Relaxed structures from a DFT study of these cases:
- (cyclopentadienyl)tris(dimethylamido)hafnium adsorbed on a full inhibitor layer of ethanethiol (bound by EtSH → C2H5S* + ½ H2; 6.3 per nm²) on bare Ru(0001)
- the reaction HfCp(NMe2)3 → C11H22HfN3* + H* (by C-H scission; HfCp(NMe2)3 = (cyclopentadienyl)tris(dimethylamido)hafnium) at a full inhibitor layer of ethanethiol (bound by EtSH → C2H5S* + ½ H2; 6.3 per nm²) on bare Ru(0001)
- the reaction [C2H5S]* + HfCp(NMe2)3 → NMe2* + [C2H5S]Hf(C5H5)(NMe2)2 (HfCp(NMe2)3 = (cyclopentadienyl)tris(dimethylamido)hafnium) at a full inhibitor layer of ethanethiol (bound by EtSH → C2H5S* + ½ H2; 6.3 per nm²) on bare Ru(0001)
- the reaction HfCp(NMe2)3 → Hf(C5H5)(NMe2)2* + NMe2* (HfCp(NMe2)3 = (cyclopentadienyl)tris(dimethylamido)hafnium) at a full inhibitor layer of ethanethiol (bound by EtSH → C2H5S* + ½ H2; 6.3 per nm²) on bare Ru(0001)
- (cyclopentadienyl)tris(dimethylamido)hafnium adsorbed on a full inhibitor layer of ethanethiol (bound by EtSH → C2H5S* + ½ H2; 6.3 per nm²), less one molecule per cell, on bare Ru(0001)
- the reaction HfCp(NMe2)3 → C11H22HfN3* + H* (by C-H scission; HfCp(NMe2)3 = (cyclopentadienyl)tris(dimethylamido)hafnium) at a full inhibitor layer of ethanethiol (bound by EtSH → C2H5S* + ½ H2; 6.3 per nm²), less one molecule per cell, on bare Ru(0001)
- the reaction [C2H5S]* + HfCp(NMe2)3 → NMe2* + [C2H5S]Hf(C5H5)(NMe2)2 (HfCp(NMe2)3 = (cyclopentadienyl)tris(dimethylamido)hafnium) at a full inhibitor layer of ethanethiol (bound by EtSH → C2H5S* + ½ H2; 6.3 per nm²), less one molecule per cell, on bare Ru(0001)
- the reaction HfCp(NMe2)3 → Hf(C5H5)(NMe2)2* + NMe2* (HfCp(NMe2)3 = (cyclopentadienyl)tris(dimethylamido)hafnium) at a full inhibitor layer of ethanethiol (bound by EtSH → C2H5S* + ½ H2; 6.3 per nm²), less one molecule per cell, on bare Ru(0001)

They can include metastable forms and reference structures, such as a clean host or a free molecule. Learned potentials proposed many of the starting structures, and made any amorphous part.

A slab (C29H68HfN3Ru100S9), relaxed in r2SCAN+rVV10 with the first 50 atoms held:
210
Lattice="13.485 0 0 -6.7425 11.6784 0 0 0 32.5" pbc="T T F"
Ru 0 1.557 6
Ru 2.697 1.557 6
Ru 5.394 1.557 6
Ru 8.091 1.557 6
Ru 10.788 1.557 6
Ru -1.349 3.893 6
Ru 1.348 3.893 6
Ru 4.045 3.893 6
Ru 6.742 3.893 6
Ru 9.439 3.893 6
Ru -2.697 6.229 6
Ru 0 6.229 6
Ru 2.697 6.229 6
Ru 5.394 6.229 6
Ru 8.091 6.229 6
Ru -4.046 8.564 6
Ru -1.349 8.564 6
Ru 1.348 8.564 6
Ru 4.045 8.564 6
Ru 6.742 8.564 6
Ru -5.394 10.9 6
Ru -2.697 10.9 6
Ru 0 10.9 6
Ru 2.697 10.9 6
Ru 5.394 10.9 6
Ru 1.348 0.779 8.126
Ru 4.045 0.779 8.126
Ru 6.742 0.779 8.126
Ru 9.439 0.779 8.126
Ru 12.136 0.779 8.126
Ru 0 3.114 8.126
Ru 2.697 3.114 8.126
Ru 5.394 3.114 8.126
Ru 8.091 3.114 8.126
Ru 10.788 3.114 8.126
Ru -1.349 5.45 8.126
Ru 1.348 5.45 8.126
Ru 4.045 5.45 8.126
Ru 6.742 5.45 8.126
Ru 9.439 5.45 8.126
Ru -2.697 7.786 8.126
Ru 0 7.786 8.126
Ru 2.697 7.786 8.126
Ru 5.394 7.786 8.126
Ru 8.091 7.786 8.126
Ru -4.046 10.121 8.126
Ru -1.349 10.121 8.126
Ru 1.348 10.121 8.126
Ru 4.045 10.121 8.126
Ru 6.742 10.121 8.126
Ru -0.003 1.548 10.212
Ru 8.094 1.546 10.245
Ru 10.778 1.543 10.23
Ru 5.399 1.566 10.241
Ru -1.355 3.887 10.235
Ru 4.046 3.892 10.246
Ru 9.441 3.889 10.244
Ru -2.699 6.223 10.243
Ru 0.006 6.229 10.21
Ru 2.707 6.224 10.239
Ru -1.347 8.563 10.227
Ru 1.357 8.563 10.246
Ru 4.05 8.559 10.244
Ru 6.746 8.555 10.231
Ru -2.689 10.891 10.242
Ru -0.007 10.902 10.23
Ru 2.676 1.547 10.263
Ru 1.353 3.885 10.252
Ru 6.745 3.888 10.252
Ru 5.415 6.227 10.265
Ru 8.086 6.235 10.267
Ru -4.062 8.553 10.278
Ru -5.395 10.915 10.283
Ru 2.697 10.902 10.257
Ru 5.395 10.902 10.254
Ru 4.028 0.779 12.297
Ru 6.725 0.779 12.312
Ru 9.479 0.802 12.287
Ru 12.073 0.756 12.317
Ru -0.006 3.135 12.282
Ru 5.397 3.104 12.281
Ru 8.092 3.08 12.346
Ru 10.755 3.1 12.284
Ru 2.728 3.167 12.328
Ru -1.342 5.431 12.336
Ru 4.046 5.433 12.32
Ru 6.752 5.379 12.349
Ru 9.454 5.408 12.291
Ru 1.352 5.461 12.291
Ru -2.708 7.798 12.3
Ru -0.011 7.792 12.277
Ru 2.727 7.802 12.313
Ru 5.407 7.76 12.299
Ru -4.01 10.122 12.309
Ru -1.339 10.107 12.306
Ru 1.348 10.114 12.301
Ru 4.001 10.132 12.347
Ru 6.729 10.125 12.313
Ru 1.377 0.765 12.544
Ru 8.175 7.738 12.585
H -2.629 4.62 13.359
S -0.211 1.671 13.973
S -0.039 6.313 13.994
S 6.627 8.623 14.002
S -0.119 10.963 14.081
S 2.874 0.149 14.188
S 3.586 4.219 14.268
S -3.759 7.282 14.304
S 3.447 8.833 14.288
S 7.633 3.941 14.438
H 5.713 2.584 14.757
H 9.938 3.961 15.101
H 10.261 1.727 15.257
H 1.432 4.459 15.26
H 2.329 5.981 15.281
H 1.267 8.874 15.307
C 6.491 2.937 15.44
H -4.403 9.352 15.419
H 8.651 1.105 15.529
H 2.196 2.03 15.517
C 2.388 4.917 15.511
H -2.676 9.055 15.469
H -2.032 10.975 15.463
H 4.999 11.41 15.497
H 5.291 6.614 15.602
C -3.651 8.591 15.621
C 2.234 9.28 15.6
H 2.152 10.367 15.614
C 2.906 1.228 15.711
H 3.899 1.675 15.719
H -1.19 7.387 15.74
C -0.993 11.177 15.716
C -0.511 1.473 15.774
H 7.071 2.077 15.762
C 9.118 3.926 15.826
C -0.464 6.574 15.771
C 6.41 8.421 15.818
H 6.692 11.061 15.781
H -1.932 5.013 15.903
H 7.009 6.349 15.887
H 5.834 0.558 15.958
C 9.504 1.576 16.039
H 12.161 2.171 15.982
H 5.541 9.044 16.03
C 12.616 0.039 16.077
H 5.341 4.545 16.243
C 6.158 6.977 16.161
H 0.379 1.815 16.304
H 8.992 4.88 16.339
H 0.448 6.926 16.26
H 7.285 8.844 16.311
H -0.323 4.52 16.445
C -1.038 5.344 16.432
C 5.928 3.707 16.602
H -0.547 9.245 16.585
N 9.158 2.838 16.696
H 9.896 0.862 16.77
H 2.921 7.655 16.862
C 2.713 8.726 16.932
C -0.517 10.302 16.851
C 2.622 0.457 16.983
C 2.747 4.681 16.965
C -3.778 7.971 16.998
H -5.089 11.635 16.951
H 8.76 7.439 17.104
H 5.67 11.577 17.145
H 5.277 3.068 17.204
H 2.923 3.625 17.179
H 6.726 4.088 17.24
H 5.965 6.866 17.234
H -2.981 7.248 17.185
H 0.502 10.543 17.151
H -3.361 11.373 17.162
H 3.633 5.24 17.268
H 3.632 9.219 17.26
H -1.311 5.574 17.468
H 1.915 5.016 17.595
H 1.957 8.87 17.711
H -1.164 10.448 17.722
H 2.623 1.135 17.844
H 6.649 1.092 17.842
H -3.729 8.74 17.776
H -1.872 3.583 18.133
H -0.807 2.177 18.17
C 7.074 1.338 18.801
C -1.494 2.78 18.775
Hf 9.105 2.789 18.81
H 7.195 5.192 18.881
H 8.233 6.598 19.079
H 1.776 11.36 19.154
N 10.903 1.973 19.301
H 6.025 3.23 19.336
H 12.177 0.305 19.431
N 9.2 4.749 19.391
C 8.052 0.594 19.498
C 8.021 5.593 19.469
C 6.748 2.471 19.589
H -0.9 3.246 19.576
H -2.913 6.341 19.632
C 11.436 0.849 20.034
H -2.312 4.754 20.141
C 10.29 5.388 20.105
H 10.655 0.143 20.309
H 7.673 5.713 20.508
C 8.33 1.273 20.712
C 7.518 2.423 20.77
H 11.95 1.168 20.953
H 10.003 5.619 21.143
H 9.043 0.973 21.463
H 7.512 3.158 21.562
